Relaxed structures from a DFT study of these cases:
- a 2-atom Cu cluster on Si(110), with one H on each top Si atom
- a single Cu adatom on Si(110), with one H on each top Si atom
- a 3-atom Cu cluster on Si(110), with one H on each top Si atom
- a 4-atom Cu cluster on Si(110), with one H on each top Si atom
- a 5-atom Cu cluster on Si(110), with one H on each top Si atom
- a 6-atom Cu cluster on Si(110), with one H on each top Si atom

They can include metastable forms and reference structures, such as a clean host or a free molecule. Learned potentials proposed many of the starting structures, and made any amorphous part.

A slab (Cu2H24Si60), relaxed in rev-vdW-DF2 with the first 24 atoms held:
86
Lattice="11.531 0 0 0 10.8715 0 0 0 28.6" pbc="T T F"
H 0 0.874 2
H 3.844 0.874 2
H 7.687 0.874 2
H 1.922 3.203 2
H 5.766 3.203 2
H 9.609 3.203 2
H 0 6.31 2
H 3.844 6.31 2
H 7.687 6.31 2
H 1.922 8.639 2
H 5.766 8.639 2
H 9.609 8.639 2
Si 0 0 3.214
Si 3.844 0 3.214
Si 7.687 0 3.214
Si 1.922 4.077 3.214
Si 5.766 4.077 3.214
Si 9.609 4.077 3.214
Si 0 5.436 3.214
Si 3.844 5.436 3.214
Si 7.687 5.436 3.214
Si 1.922 9.513 3.214
Si 5.766 9.513 3.214
Si 9.609 9.513 3.214
Si 0.005 1.358 5.139
Si 3.844 1.358 5.139
Si 7.683 1.358 5.139
Si 1.924 2.723 5.14
Si 5.763 2.723 5.14
Si 9.609 2.717 5.139
Si 0.002 6.793 5.136
Si 7.685 6.793 5.137
Si 1.925 8.156 5.142
Si 5.762 8.156 5.142
Si 9.609 8.154 5.135
Si 3.844 6.786 5.15
Si 9.609 9.529 7.047
Si 0.007 0.001 7.065
Si 3.844 0.009 7.071
Si 7.681 0.001 7.065
Si 1.925 4.074 7.074
Si 5.763 4.074 7.074
Si 9.609 4.071 7.068
Si 0 5.435 7.062
Si 3.844 5.438 7.092
Si 7.688 5.435 7.062
Si 1.931 9.506 7.076
Si 5.756 9.506 7.076
Si 3.844 1.347 9.016
Si 7.695 1.344 9.004
Si 11.524 1.344 9.004
Si 1.914 2.704 8.998
Si 5.773 2.704 8.998
Si 9.609 2.721 9.003
Si 7.693 6.825 8.961
Si 11.525 6.825 8.961
Si 1.94 8.144 9.004
Si 5.747 8.144 9.003
Si 9.609 8.186 8.969
Si 3.844 6.74 9.061
Si 1.838 4.075 10.916
Si 5.849 4.074 10.916
Si 9.609 4.113 10.909
Si 7.713 5.49 10.882
Si 11.506 5.49 10.882
Si 1.922 9.5 10.928
Si 5.766 9.5 10.928
Si 9.609 9.509 10.917
Si 3.844 10.845 10.931
Si 0.002 10.851 10.927
Si 7.686 10.851 10.927
Si 3.844 5.321 11.041
H 3.844 0.925 12.121
H 7.691 0.866 12.145
H 11.528 0.866 12.145
H 1.276 3.095 12.072
H 6.411 3.096 12.074
H 9.61 3.255 12.146
H 7.692 6.358 12.111
H 11.526 6.357 12.112
H 1.919 8.611 12.143
H 5.768 8.61 12.143
H 9.609 8.598 12.115
H 3.844 6.244 12.224
Cu 2.72 3.113 12.872
Cu 4.967 3.113 12.872

A slab (Cu2H24Si60), relaxed in PBEsol with the first 24 atoms held:
86
Lattice="11.531 0 0 0 10.8715 0 0 0 28.6" pbc="T T F"
H 0 0.874 2
H 3.844 0.874 2
H 7.687 0.874 2
H 1.922 3.203 2
H 5.766 3.203 2
H 9.609 3.203 2
H 0 6.31 2
H 3.844 6.31 2
H 7.687 6.31 2
H 1.922 8.639 2
H 5.766 8.639 2
H 9.609 8.639 2
Si 0 0 3.214
Si 3.844 0 3.214
Si 7.687 0 3.214
Si 1.922 4.077 3.214
Si 5.766 4.077 3.214
Si 9.609 4.077 3.214
Si 0 5.436 3.214
Si 3.844 5.436 3.214
Si 7.687 5.436 3.214
Si 1.922 9.513 3.214
Si 5.766 9.513 3.214
Si 9.609 9.513 3.214
Si 0 1.359 5.128
Si 3.843 1.358 5.125
Si 7.689 1.358 5.128
Si 1.921 2.716 5.125
Si 5.765 2.715 5.125
Si 9.609 2.716 5.127
Si 0 6.796 5.122
Si 3.843 6.796 5.128
Si 7.687 6.8 5.116
Si 1.92 8.155 5.127
Si 5.766 8.157 5.128
Si 9.61 8.155 5.126
Si 1.919 4.071 7.044
Si 5.763 4.072 7.043
Si 9.611 4.076 7.044
Si -0.001 5.431 7.031
Si 3.841 5.43 7.041
Si 7.687 5.427 7.017
Si 1.915 9.515 7.045
Si 5.771 9.522 7.043
Si 9.611 9.516 7.043
Si 3.841 10.867 7.038
Si 7.695 0.012 7.055
Si 11.526 0.009 7.053
Si 7.694 6.81 8.908
Si 3.838 1.349 8.956
Si 7.709 1.373 8.98
Si 11.511 1.368 8.977
Si 1.916 2.708 8.961
Si 5.763 2.701 8.955
Si 9.611 2.771 9
Si 0.004 6.776 8.952
Si 3.843 6.794 8.954
Si 1.917 8.149 8.957
Si 9.624 8.149 8.955
Si 5.762 8.155 8.954
Si 7.643 5.396 10.773
Si 1.925 4.077 10.865
Si 5.729 4.062 10.865
Si 3.833 5.431 10.864
Si 0.036 5.46 10.898
Si 1.919 9.515 10.866
Si 5.768 9.518 10.864
Si 9.609 9.492 10.879
Si 7.697 10.85 10.873
Si 11.523 10.849 10.875
Si 3.842 10.853 10.862
Si 9.638 4.122 10.972
H 7.525 6.438 12.006
H 7.696 0.844 12.106
H 11.522 0.846 12.105
H 3.845 0.862 12.085
H 9.623 3.115 12.091
H 1.936 3.205 12.094
H 5.776 3.21 12.105
H 3.847 6.301 12.092
H 0.128 6.389 12.085
H 1.922 8.637 12.09
H 5.768 8.637 12.086
H 9.6 8.571 12.085
Cu 8.921 5.864 12.637
Cu 10.339 5.73 14.327

A slab (Cu2H24Si60), relaxed in rev-vdW-DF2 with the first 24 atoms held:
86
Lattice="11.531 0 0 0 10.8715 0 0 0 28.6" pbc="T T F"
H 0 0.874 2
H 3.844 0.874 2
H 7.687 0.874 2
H 1.922 3.203 2
H 5.766 3.203 2
H 9.609 3.203 2
H 0 6.31 2
H 3.844 6.31 2
H 7.687 6.31 2
H 1.922 8.639 2
H 5.766 8.639 2
H 9.609 8.639 2
Si 0 0 3.214
Si 3.844 0 3.214
Si 7.687 0 3.214
Si 1.922 4.077 3.214
Si 5.766 4.077 3.214
Si 9.609 4.077 3.214
Si 0 5.436 3.214
Si 3.844 5.436 3.214
Si 7.687 5.436 3.214
Si 1.922 9.513 3.214
Si 5.766 9.513 3.214
Si 9.609 9.513 3.214
Si 0 1.355 5.142
Si 3.843 1.355 5.14
Si 7.689 1.355 5.143
Si 1.922 2.719 5.14
Si 5.766 2.719 5.14
Si 9.61 2.719 5.141
Si 0 6.794 5.136
Si 3.844 6.794 5.142
Si 7.687 6.796 5.133
Si 1.92 8.158 5.141
Si 5.766 8.16 5.142
Si 9.61 8.158 5.141
Si 7.694 0.011 7.082
Si 11.527 0.009 7.08
Si 1.92 4.071 7.071
Si 5.764 4.072 7.071
Si 9.611 4.074 7.07
Si 0 5.435 7.059
Si 3.842 5.435 7.071
Si 7.688 5.433 7.051
Si 1.917 9.511 7.074
Si 5.77 9.516 7.073
Si 9.61 9.511 7.073
Si 3.841 10.869 7.067
Si 3.838 1.345 8.997
Si 7.705 1.369 9.017
Si 11.516 1.366 9.015
Si 1.919 2.714 9.001
Si 5.762 2.705 8.995
Si 9.612 2.768 9.032
Si 0.003 6.776 8.991
Si 3.843 6.789 9.001
Si 7.694 6.803 8.964
Si 1.919 8.153 9.002
Si 5.764 8.158 9.001
Si 9.622 8.155 9.003
Si 1.924 4.07 10.926
Si 5.732 4.054 10.925
Si 3.834 5.43 10.929
Si 7.644 5.399 10.851
Si 0.033 5.456 10.945
Si 1.919 9.512 10.929
Si 5.77 9.517 10.928
Si 9.611 9.504 10.937
Si 3.843 10.858 10.924
Si 7.694 10.863 10.933
Si 11.528 10.862 10.934
Si 9.632 4.115 11.02
H 3.845 0.881 12.134
H 9.625 3.097 12.124
H 1.927 3.185 12.144
H 3.848 6.312 12.147
H 0.131 6.406 12.104
H 7.509 6.445 12.057
H 1.921 8.624 12.144
H 5.77 8.625 12.141
H 9.605 8.593 12.142
H 7.694 0.872 12.154
H 11.528 0.873 12.153
H 5.775 3.186 12.151
Cu 8.832 5.827 12.852
Cu 10.16 5.557 14.634

A slab (Cu3H24Si60, net moment 1 μB), relaxed in r2SCAN+rVV10 with the first 24 atoms held:
87
Lattice="11.531 0 0 0 10.8715 0 0 0 28.6" pbc="T T F"
H 0 0.874 2
H 3.844 0.874 2
H 7.687 0.874 2
H 1.922 3.203 2
H 5.766 3.203 2
H 9.609 3.203 2
H 0 6.31 2
H 3.844 6.31 2
H 7.687 6.31 2
H 1.922 8.639 2
H 5.766 8.639 2
H 9.609 8.639 2
Si 0 0 3.214
Si 3.844 0 3.214
Si 7.687 0 3.214
Si 1.922 4.077 3.214
Si 5.766 4.077 3.214
Si 9.609 4.077 3.214
Si 0 5.436 3.214
Si 3.844 5.436 3.214
Si 7.687 5.436 3.214
Si 1.922 9.513 3.214
Si 5.766 9.513 3.214
Si 9.609 9.513 3.214
Si 0.003 1.362 5.129
Si 3.842 1.362 5.129
Si 7.688 1.364 5.125
Si 1.922 2.725 5.14
Si 5.764 2.719 5.126
Si 9.611 2.72 5.127
Si 0.003 6.793 5.13
Si 3.843 6.793 5.13
Si 7.688 6.795 5.127
Si 1.922 8.152 5.126
Si 5.764 8.15 5.128
Si 9.611 8.15 5.127
Si 0.001 0.002 7.046
Si 3.843 0.002 7.047
Si 5.766 4.08 7.043
Si 9.609 4.08 7.045
Si 7.688 5.439 7.047
Si 1.922 9.515 7.04
Si 5.766 9.516 7.041
Si 9.61 9.515 7.04
Si 7.688 10.867 7.034
Si 1.921 4.073 7.076
Si 0.001 5.437 7.054
Si 3.843 5.437 7.054
Si 5.765 2.699 8.943
Si 9.608 2.699 8.945
Si 7.688 1.347 8.952
Si 0.007 1.358 8.964
Si 3.837 1.359 8.966
Si 1.92 2.726 9.012
Si 3.85 6.827 8.956
Si 7.688 6.798 8.969
Si 11.525 6.825 8.958
Si 1.921 8.171 8.97
Si 5.775 8.172 8.969
Si 9.6 8.171 8.968
Si 5.774 4.061 10.845
Si 9.6 4.06 10.849
Si 3.849 0.006 10.885
Si 7.687 0.007 10.879
Si 11.526 0.007 10.884
Si 1.919 4.173 10.936
Si 7.687 5.414 10.869
Si 3.89 5.459 10.855
Si 11.482 5.463 10.861
Si 1.922 9.545 10.869
Si 5.769 9.533 10.886
Si 9.607 9.534 10.884
H 0 0.883 12.095
H 3.844 0.882 12.097
H 7.688 0.895 12.083
H 5.743 3.215 12.078
H 9.629 3.213 12.081
H 4.519 6.344 12.113
H 7.684 6.267 12.098
H 10.83 6.358 12.107
H 1.919 8.612 12.071
H 5.77 8.658 12.1
H 9.606 8.659 12.099
H 1.922 3.317 12.158
Cu 0.763 6.605 12.664
Cu 3.047 6.581 12.66
Cu 1.913 7.137 14.592

A slab (Cu3H24Si60, net moment 1 μB), relaxed in r2SCAN+rVV10 with the first 24 atoms held:
87
Lattice="11.531 0 0 0 10.8715 0 0 0 28.6" pbc="T T F"
H 0 0.874 2
H 3.844 0.874 2
H 7.687 0.874 2
H 1.922 3.203 2
H 5.766 3.203 2
H 9.609 3.203 2
H 0 6.31 2
H 3.844 6.31 2
H 7.687 6.31 2
H 1.922 8.639 2
H 5.766 8.639 2
H 9.609 8.639 2
Si 0 0 3.214
Si 3.844 0 3.214
Si 7.687 0 3.214
Si 1.922 4.077 3.214
Si 5.766 4.077 3.214
Si 9.609 4.077 3.214
Si 0 5.436 3.214
Si 3.844 5.436 3.214
Si 7.687 5.436 3.214
Si 1.922 9.513 3.214
Si 5.766 9.513 3.214
Si 9.609 9.513 3.214
Si 0 1.359 5.13
Si 3.84 1.36 5.127
Si 7.691 1.359 5.127
Si 1.919 2.72 5.135
Si 5.767 2.711 5.118
Si 9.611 2.719 5.129
Si 0 6.792 5.133
Si 3.842 6.798 5.122
Si 7.689 6.796 5.131
Si 1.919 8.155 5.129
Si 5.766 8.154 5.13
Si 9.612 8.155 5.131
Si 3.841 0.002 7.047
Si 7.692 0.003 7.047
Si 5.766 4.077 7.026
Si 3.839 5.426 7.028
Si 7.691 5.43 7.048
Si 1.917 9.517 7.046
Si 5.768 9.52 7.045
Si 0 0.01 7.057
Si 1.916 4.07 7.067
Si 9.614 4.073 7.052
Si 0.001 5.436 7.058
Si 9.613 9.513 7.052
Si 5.76 2.705 8.931
Si 3.842 6.809 8.918
Si 0.005 1.36 8.988
Si 3.831 1.359 8.97
Si 7.694 1.361 8.969
Si 1.922 2.733 9.016
Si 9.614 2.723 8.978
Si 0 6.783 8.987
Si 7.686 6.793 8.966
Si 9.611 8.148 8.97
Si 1.914 8.153 8.962
Si 5.77 8.156 8.96
Si 5.771 4.144 10.779
Si 3.811 5.475 10.845
Si 9.624 4.076 10.901
Si 0.023 5.418 10.911
Si 7.717 5.44 10.894
Si 1.923 9.511 10.878
Si 5.768 9.515 10.875
Si 9.606 9.513 10.879
Si -0.001 10.848 10.889
Si 3.845 10.851 10.871
Si 7.686 10.862 10.877
Si 1.919 4.036 10.988
H 3.877 6.39 12.026
H 0.008 0.838 12.111
H 3.851 0.872 12.091
H 7.677 0.862 12.093
H 5.687 3.216 12.063
H 9.565 3.195 12.103
H 7.662 6.302 12.112
H 11.529 6.303 12.115
H 1.936 8.634 12.09
H 5.769 8.642 12.089
H 9.592 8.637 12.091
Cu 3.994 3.409 12.22
H 0.283 2.984 12.974
Cu 1.781 2.956 12.991
Cu 3.638 2.419 14.271

A slab (Cu3H24Si60, net moment 1 μB), relaxed in r2SCAN+rVV10 with the first 24 atoms held:
87
Lattice="11.531 0 0 0 10.8715 0 0 0 28.6" pbc="T T F"
H 0 0.874 2
H 3.844 0.874 2
H 7.687 0.874 2
H 1.922 3.203 2
H 5.766 3.203 2
H 9.609 3.203 2
H 0 6.31 2
H 3.844 6.31 2
H 7.687 6.31 2
H 1.922 8.639 2
H 5.766 8.639 2
H 9.609 8.639 2
Si 0 0 3.214
Si 3.844 0 3.214
Si 7.687 0 3.214
Si 1.922 4.077 3.214
Si 5.766 4.077 3.214
Si 9.609 4.077 3.214
Si 0 5.436 3.214
Si 3.844 5.436 3.214
Si 7.687 5.436 3.214
Si 1.922 9.513 3.214
Si 5.766 9.513 3.214
Si 9.609 9.513 3.214
Si -0.001 1.356 5.133
Si 3.842 1.36 5.13
Si 7.689 1.362 5.123
Si 1.919 2.719 5.13
Si 5.765 2.719 5.13
Si 9.612 2.719 5.129
Si 0 6.795 5.13
Si 3.839 6.797 5.126
Si 7.691 6.796 5.127
Si 5.765 8.148 5.118
Si 1.919 8.156 5.129
Si 9.611 8.156 5.136
Si 5.76 4.086 7.044
Si 9.615 4.082 7.045
Si 3.836 5.439 7.045
Si 7.69 5.437 7.045
Si 5.765 9.512 7.026
Si 3.841 10.866 7.047
Si 7.693 10.862 7.031
Si 11.53 0.001 7.058
Si 1.917 4.076 7.051
Si 0 5.446 7.056
Si 1.917 9.51 7.052
Si 9.615 9.505 7.068
Si 7.689 1.378 8.918
Si 5.771 8.138 8.93
Si 11.53 1.346 8.989
Si 3.846 1.357 8.966
Si 1.92 2.711 8.969
Si 5.76 2.723 8.958
Si 9.617 2.719 8.961
Si 3.836 6.796 8.966
Si 7.7 6.793 8.967
Si 11.526 6.795 8.988
Si 1.917 8.159 8.978
Si 9.61 8.168 9.016
Si 7.72 0.037 10.842
Si 5.764 9.575 10.778
Si 3.819 0.002 10.892
Si 1.926 4.076 10.878
Si 5.762 4.082 10.873
Si 9.607 4.076 10.878
Si 0.001 5.412 10.89
Si 3.843 5.427 10.876
Si 7.685 5.418 10.87
Si 1.909 9.512 10.9
Si 11.508 10.851 10.912
Si 9.608 9.471 10.987
H 7.65 0.941 12.032
H 0.001 0.864 12.116
H 3.875 0.864 12.11
H 1.943 3.2 12.09
H 5.76 3.208 12.086
H 9.593 3.197 12.087
H 3.85 6.302 12.089
H 7.678 6.315 12.087
H 11.525 6.274 12.111
H 1.968 8.63 12.101
H 5.843 8.649 12.064
Cu 7.536 8.828 12.224
Cu 9.753 8.398 12.996
H 11.251 8.419 12.967
Cu 7.899 7.892 14.295

A slab (Cu3H24Si60, net moment 1 μB), relaxed in r2SCAN+rVV10 with the first 24 atoms held:
87
Lattice="11.531 0 0 0 10.8715 0 0 0 28.6" pbc="T T F"
H 0 0.874 2
H 3.844 0.874 2
H 7.687 0.874 2
H 1.922 3.203 2
H 5.766 3.203 2
H 9.609 3.203 2
H 0 6.31 2
H 3.844 6.31 2
H 7.687 6.31 2
H 1.922 8.639 2
H 5.766 8.639 2
H 9.609 8.639 2
Si 0 0 3.214
Si 3.844 0 3.214
Si 7.687 0 3.214
Si 1.922 4.077 3.214
Si 5.766 4.077 3.214
Si 9.609 4.077 3.214
Si 0 5.436 3.214
Si 3.844 5.436 3.214
Si 7.687 5.436 3.214
Si 1.922 9.513 3.214
Si 5.766 9.513 3.214
Si 9.609 9.513 3.214
Si -0.001 1.356 5.13
Si 3.844 1.359 5.127
Si 7.69 1.357 5.129
Si 1.92 2.715 5.128
Si 5.766 2.715 5.127
Si 9.61 2.716 5.125
Si 3.844 6.799 5.125
Si 7.69 6.798 5.129
Si 11.53 6.798 5.129
Si 1.921 8.155 5.126
Si 5.767 8.155 5.127
Si 9.609 8.16 5.139
Si 3.844 0.003 7.047
Si 1.922 4.08 7.041
Si 5.765 4.08 7.039
Si 9.61 4.081 7.036
Si -0.001 5.439 7.047
Si 3.844 5.433 7.035
Si 7.688 5.437 7.045
Si 1.922 9.515 7.043
Si 5.766 9.515 7.045
Si 0 0 7.054
Si 7.689 0 7.052
Si 9.609 9.508 7.074
Si 1.921 8.139 8.947
Si 5.765 8.134 8.947
Si 0.007 1.388 8.957
Si 3.845 1.362 8.967
Si 7.684 1.389 8.953
Si 1.931 2.734 8.969
Si 5.756 2.734 8.966
Si 9.611 2.734 8.961
Si 3.843 6.785 8.953
Si 7.693 6.789 8.966
Si 11.525 6.795 8.967
Si 9.606 8.157 9.009
Si 1.926 9.506 10.848
Si 5.756 9.497 10.849
Si 0.04 0.035 10.868
Si 7.645 0.019 10.851
Si 1.927 4.097 10.885
Si 5.763 4.094 10.883
Si 9.613 4.102 10.862
Si 0.006 5.439 10.884
Si 3.845 5.442 10.879
Si 7.685 5.434 10.885
Si 9.614 9.599 10.928
Si 3.844 10.852 10.869
H 3.846 0.837 12.096
H 0.73 0.927 12.123
H 7.039 0.907 12.121
H 9.618 3.147 12.054
H 1.927 3.224 12.101
H 5.759 3.218 12.096
H 3.847 6.327 12.083
H 7.693 6.311 12.096
H 11.527 6.314 12.096
H 1.9 8.656 12.079
H 5.789 8.652 12.082
H 9.612 8.753 12.158
Cu 8.519 1.174 12.619
Cu 10.807 1.216 12.658
Cu 9.634 1.7 14.579

A slab (Cu3H24Si60, net moment 1 μB), relaxed in r2SCAN+rVV10 with the first 24 atoms held:
87
Lattice="11.531 0 0 0 10.8715 0 0 0 28.6" pbc="T T F"
H 0 0.874 2
H 3.844 0.874 2
H 7.687 0.874 2
H 1.922 3.203 2
H 5.766 3.203 2
H 9.609 3.203 2
H 0 6.31 2
H 3.844 6.31 2
H 7.687 6.31 2
H 1.922 8.639 2
H 5.766 8.639 2
H 9.609 8.639 2
Si 0 0 3.214
Si 3.844 0 3.214
Si 7.687 0 3.214
Si 1.922 4.077 3.214
Si 5.766 4.077 3.214
Si 9.609 4.077 3.214
Si 0 5.436 3.214
Si 3.844 5.436 3.214
Si 7.687 5.436 3.214
Si 1.922 9.513 3.214
Si 5.766 9.513 3.214
Si 9.609 9.513 3.214
Si 0 1.358 5.127
Si 3.844 1.355 5.128
Si 7.685 1.36 5.129
Si 1.924 2.72 5.133
Si 5.763 2.719 5.12
Si 9.61 2.72 5.128
Si 0.003 6.796 5.131
Si 3.842 6.796 5.132
Si 7.687 6.797 5.131
Si 9.609 8.149 5.122
Si 1.922 8.153 5.134
Si 5.764 8.152 5.13
Si 1.928 4.088 7.05
Si 5.763 4.087 7.024
Si 9.612 4.096 7.036
Si 9.597 9.498 7.044
Si 11.529 10.849 7.034
Si 3.844 10.856 7.042
Si 7.681 10.861 7.045
Si 7.681 5.443 7.054
Si 0.009 5.453 7.061
Si 3.847 5.457 7.064
Si 1.926 9.498 7.068
Si 5.768 9.495 7.063
Si 3.864 1.383 8.922
Si 7.666 1.372 8.944
Si 11.525 1.376 8.917
Si 9.595 2.716 8.931
Si 5.766 2.762 8.945
Si 1.926 2.72 8.962
Si 7.665 6.73 9.034
Si 0.008 6.802 9.006
Si 3.853 6.779 9.027
Si 5.777 8.146 9.001
Si 9.583 8.114 8.95
Si 1.94 8.173 9.027
Si 9.556 9.512 10.848
Si 11.516 10.842 10.794
Si 3.913 0.075 10.866
Si 7.681 0.11 10.928
Si 9.595 4.041 10.861
Si 1.921 4.07 10.883
Si 3.892 5.343 10.901
Si 7.601 5.285 10.929
Si 11.516 5.394 10.893
Si 1.972 9.593 10.947
Si 5.811 9.562 10.901
Si 5.719 3.858 11.012
H 9.655 3.062 12.02
H 11.413 0.911 12.085
H 3.991 1.022 12.084
H 1.895 3.169 12.079
H 3.86 6.219 12.115
H 7.657 6.175 12.131
H 11.503 6.253 12.117
H 9.582 8.645 12.066
H 5.783 8.724 12.137
Cu 9.738 0.775 12.196
H 1.948 8.755 12.181
Cu 5.567 1.967 12.278
Cu 7.592 1.084 13.094
H 6.057 1.085 13.561
H 9.12 1.076 13.66

A slab (Cu3H24Si60, net moment 1 μB), relaxed in PBEsol with the first 24 atoms held:
87
Lattice="11.531 0 0 0 10.8715 0 0 0 28.6" pbc="T T F"
H 0 0.874 2
H 3.844 0.874 2
H 7.687 0.874 2
H 1.922 3.203 2
H 5.766 3.203 2
H 9.609 3.203 2
H 0 6.31 2
H 3.844 6.31 2
H 7.687 6.31 2
H 1.922 8.639 2
H 5.766 8.639 2
H 9.609 8.639 2
Si 0 0 3.214
Si 3.844 0 3.214
Si 7.687 0 3.214
Si 1.922 4.077 3.214
Si 5.766 4.077 3.214
Si 9.609 4.077 3.214
Si 0 5.436 3.214
Si 3.844 5.436 3.214
Si 7.687 5.436 3.214
Si 1.922 9.513 3.214
Si 5.766 9.513 3.214
Si 9.609 9.513 3.214
Si 0.001 1.361 5.128
Si 3.841 1.36 5.122
Si 7.688 1.367 5.118
Si 1.922 2.717 5.123
Si 5.761 2.714 5.12
Si 9.611 2.72 5.131
Si 0.002 6.793 5.126
Si 3.842 6.794 5.13
Si 7.686 6.793 5.126
Si 9.61 8.149 5.117
Si 1.921 8.157 5.131
Si 5.764 8.155 5.131
Si 3.838 0.017 7.046
Si 7.687 0.011 7.033
Si 1.925 4.059 7.049
Si 5.76 4.063 7.041
Si 0.008 5.419 7.033
Si 3.842 5.427 7.043
Si 7.681 5.416 7.031
Si 1.924 9.525 7.046
Si 5.758 9.533 7.039
Si 9.614 9.534 7.01
Si 0.004 0.015 7.057
Si 9.612 4.066 7.062
Si 0.025 6.802 8.924
Si 7.665 6.809 8.915
Si 9.613 8.116 8.866
Si 5.754 8.167 8.946
Si 0 1.339 9.014
Si 3.838 1.356 8.981
Si 7.697 1.37 8.954
Si 1.913 2.716 8.983
Si 5.761 2.714 8.969
Si 9.623 2.722 9.008
Si 3.841 6.793 8.955
Si 1.934 8.171 8.961
Si 9.594 4.199 10.844
Si 7.653 5.487 10.838
Si 9.658 9.417 10.8
Si 7.705 10.764 10.776
Si 1.903 4.098 10.882
Si 5.763 4.102 10.862
Si 3.832 5.431 10.868
Si 0.013 5.48 10.85
Si 1.926 9.508 10.899
Si 5.74 9.497 10.885
Si 0.019 10.861 10.948
Si 3.839 10.869 10.899
H 9.59 8.496 11.994
Cu 9.548 0.587 12.14
H 7.85 0.796 12.102
H 3.883 0.873 12.121
H 1.852 3.205 12.106
H 5.79 3.234 12.093
H 3.85 6.317 12.088
H 0.01 6.372 12.065
H 7.649 6.373 12.057
H 1.945 8.608 12.106
H 5.788 8.615 12.104
H 9.578 3.417 12.208
Cu 0.253 1.198 12.854
H 1.759 1.13 12.958
Cu 9.878 2.379 13.536

A slab (Cu3H24Si60, net moment 1 μB), relaxed in rev-vdW-DF2 with the first 24 atoms held:
87
Lattice="11.531 0 0 0 10.8715 0 0 0 28.6" pbc="T T F"
H 0 0.874 2
H 3.844 0.874 2
H 7.687 0.874 2
H 1.922 3.203 2
H 5.766 3.203 2
H 9.609 3.203 2
H 0 6.31 2
H 3.844 6.31 2
H 7.687 6.31 2
H 1.922 8.639 2
H 5.766 8.639 2
H 9.609 8.639 2
Si 0 0 3.214
Si 3.844 0 3.214
Si 7.687 0 3.214
Si 1.922 4.077 3.214
Si 5.766 4.077 3.214
Si 9.609 4.077 3.214
Si 0 5.436 3.214
Si 3.844 5.436 3.214
Si 7.687 5.436 3.214
Si 1.922 9.513 3.214
Si 5.766 9.513 3.214
Si 9.609 9.513 3.214
Si 3.844 1.356 5.138
Si 7.689 1.355 5.14
Si 11.53 1.354 5.142
Si 1.921 2.717 5.139
Si 5.766 2.717 5.138
Si 9.61 2.718 5.135
Si 3.844 6.796 5.136
Si 7.689 6.795 5.14
Si 11.53 6.795 5.14
Si 1.921 8.158 5.138
Si 5.767 8.158 5.138
Si 9.61 8.163 5.15
Si 0 0.003 7.078
Si 3.844 0.005 7.069
Si 7.689 0.002 7.074
Si 1.922 4.076 7.063
Si 5.765 4.076 7.062
Si 9.61 4.078 7.057
Si 0 5.439 7.067
Si 3.843 5.434 7.057
Si 7.687 5.438 7.067
Si 1.923 9.513 7.065
Si 5.766 9.514 7.065
Si 9.61 9.507 7.094
Si 0.006 1.385 8.994
Si 3.844 1.357 9.002
Si 7.684 1.388 8.987
Si 1.932 2.737 9.003
Si 5.756 2.737 9.001
Si 9.611 2.738 8.993
Si 3.844 6.782 8.985
Si 7.692 6.786 8.998
Si 11.526 6.788 8.998
Si 1.922 8.14 8.979
Si 5.766 8.139 8.977
Si 9.608 8.156 9.034
Si 0.042 0.034 10.917
Si 7.65 0.022 10.898
Si 1.927 4.096 10.931
Si 5.761 4.093 10.931
Si 9.61 4.101 10.907
Si 0.005 5.441 10.932
Si 3.845 5.448 10.925
Si 7.683 5.44 10.932
Si 1.928 9.496 10.897
Si 5.76 9.493 10.897
Si 3.845 10.852 10.917
Si 9.615 9.587 10.971
H 3.848 0.852 12.145
H 9.612 3.121 12.089
H 1.93 3.206 12.147
H 5.756 3.201 12.144
H 3.846 6.35 12.13
H 7.692 6.331 12.145
H 11.525 6.331 12.146
H 1.902 8.63 12.128
H 5.793 8.63 12.129
H 0.753 0.948 12.16
H 7.033 0.931 12.16
H 9.61 8.716 12.196
Cu 8.518 1.172 12.71
Cu 10.832 1.203 12.758
Cu 9.639 1.68 14.705

A slab (Cu4H24Si60), relaxed in r2SCAN+rVV10 with the first 24 atoms held:
88
Lattice="11.531 0 0 0 10.8715 0 0 0 28.6" pbc="T T F"
H 0 0.874 2
H 3.844 0.874 2
H 7.687 0.874 2
H 1.922 3.203 2
H 5.766 3.203 2
H 9.609 3.203 2
H 0 6.31 2
H 3.844 6.31 2
H 7.687 6.31 2
H 1.922 8.639 2
H 5.766 8.639 2
H 9.609 8.639 2
Si 0 0 3.214
Si 3.844 0 3.214
Si 7.687 0 3.214
Si 1.922 4.077 3.214
Si 5.766 4.077 3.214
Si 9.609 4.077 3.214
Si 0 5.436 3.214
Si 3.844 5.436 3.214
Si 7.687 5.436 3.214
Si 1.922 9.513 3.214
Si 5.766 9.513 3.214
Si 9.609 9.513 3.214
Si 0.003 1.357 5.133
Si 3.838 1.359 5.132
Si 7.692 1.36 5.126
Si 1.921 2.722 5.135
Si 5.766 2.714 5.128
Si 9.613 2.716 5.12
Si 0.001 6.791 5.135
Si 3.84 6.797 5.12
Si 7.687 6.799 5.128
Si 1.919 8.156 5.133
Si 5.761 8.153 5.126
Si 9.615 8.154 5.133
Si 5.765 4.078 7.045
Si 9.612 4.079 7.029
Si 3.841 5.434 7.029
Si 7.688 5.436 7.045
Si 5.76 9.528 7.032
Si 7.694 10.857 7.032
Si 0.006 0.009 7.063
Si 3.83 0.008 7.06
Si 1.92 4.078 7.061
Si 0.002 5.435 7.061
Si 1.916 9.505 7.063
Si 9.623 9.505 7.059
Si 7.678 1.333 8.947
Si 9.597 2.683 8.913
Si 3.856 6.831 8.913
Si 5.774 8.18 8.947
Si 0.018 1.372 8.989
Si 3.823 1.372 8.983
Si 5.766 2.7 8.953
Si 1.923 2.772 9.021
Si -0.001 6.742 9.02
Si 7.686 6.814 8.953
Si 1.904 8.142 8.989
Si 9.63 8.141 8.983
Si 9.529 4.071 10.795
Si 3.924 5.444 10.795
Si 5.793 4.061 10.86
Si 7.659 5.453 10.86
Si 1.922 9.517 10.9
Si 5.764 9.525 10.873
Si 9.611 9.521 10.888
Si 0 10.869 10.901
Si 3.842 10.865 10.888
Si 7.689 10.861 10.873
Si 1.981 4.155 11.01
Si 11.47 5.361 11.012
H 2.08 2.896 12.013
H 9.37 3.091 12.025
H 4.085 6.424 12.025
H 11.374 6.623 12.013
H 3.855 0.856 12.111
H 7.686 0.875 12.079
H 11.525 0.887 12.112
H 5.75 3.231 12.102
H 7.702 6.284 12.102
H 1.928 8.627 12.112
H 5.767 8.64 12.079
H 9.598 8.659 12.11
Cu 10.713 3.692 12.856
Cu 2.742 5.827 12.856
Cu 1.509 3.785 13.275
Cu 0.414 5.735 13.273
